Relaxed crystal structures

Rb2CoI4 (P21/m), relaxed in r2SCAN:
{"group": "P2_1/m", "cell": {"a": 7.756, "b": 8.162, "c": 10.364, "beta": 109.39}, "sites": [["Rb", "2e", 0.201, 0.25, 0.0399], ["Rb", "2e", 0.2931, 0.25, 0.5833], ["Co", "2e", 0.7987, 0.25, 0.2126], ["I", "2e", 0.5846, 0.25, 0.3586], ["I", "2e", 0.6318, 0.25, 0.9492], ["I", "4f", 0.0137, 0.5015, 0.2751]]}

Rb2ZnCo2S4 (P42/nnm), relaxed in r2SCAN:
{"group": "P4_2/nnm", "origin": 1, "cell": {"a": 5.567, "c": 13.369}, "sites": [["Rb", "4f", 0.75, 0.75, 0.75], ["Zn", "2a", 0, 0, 0], ["Co", "4c", 0, 0.5, 0], ["S", "8m", 0.2483, 0.2483, 0.0946]]}

Rb2BeCo2S4 (P42/nnm), relaxed in r2SCAN:
{"group": "P4_2/nnm", "origin": 1, "cell": {"a": 5.502, "c": 13.199}, "sites": [["Rb", "4f", 0.75, 0.75, 0.75], ["Be", "2a", 0, 0, 0], ["Co", "4c", 0, 0.5, 0], ["S", "8m", 0.229, 0.229, 0.0914]]}

Rb2BeCo2Se4 (P42/nnm), relaxed in r2SCAN:
{"group": "P4_2/nnm", "origin": 1, "cell": {"a": 5.753, "c": 13.713}, "sites": [["Rb", "4f", 0.75, 0.75, 0.75], ["Be", "2a", 0, 0, 0], ["Co", "4c", 0, 0.5, 0], ["Se", "8m", 0.232, 0.232, 0.0948]]}

RbCoBr3 (P63/mmc), relaxed in r2SCAN:
{"group": "P6_3/mmc", "cell": {"a": 7.417, "c": 6.262}, "sites": [["Rb", "2d", "1/3", "2/3", 0.75], ["Co", "2a", 0, 0, 0], ["Br", "6h", 0.1607, 0.3214, 0.25]]}

Rb2BeCo2O4 (P42/nnm), relaxed in r2SCAN:
{"group": "P4_2/nnm", "origin": 1, "cell": {"a": 4.881, "c": 11.279}, "sites": [["Rb", "4f", 0.75, 0.75, 0.75], ["Be", "2a", 0, 0, 0], ["Co", "4c", 0, 0.5, 0], ["O", "8m", 0.2022, 0.2022, 0.0788]]}

Rb2ZnCo2Se4 (P42/nnm), relaxed in r2SCAN:
{"group": "P4_2/nnm", "origin": 1, "cell": {"a": 5.796, "c": 13.9}, "sites": [["Rb", "4f", 0.75, 0.75, 0.75], ["Zn", "2a", 0, 0, 0], ["Co", "4c", 0, 0.5, 0], ["Se", "8m", 0.2499, 0.2499, 0.0977]]}

RbCoO2 (Cmce), relaxed in r2SCAN:
{"group": "Cmce", "cell": {"a": 5.839, "b": 11.843, "c": 7.908}, "sites": [["Rb", "8f", 0, 0.3319, 0.068], ["Co", "8f", 0, 0.0495, 0.137], ["O", "8e", 0.25, 0.0995, 0.25], ["O", "8f", 0, 0.1053, 0.9146]]}
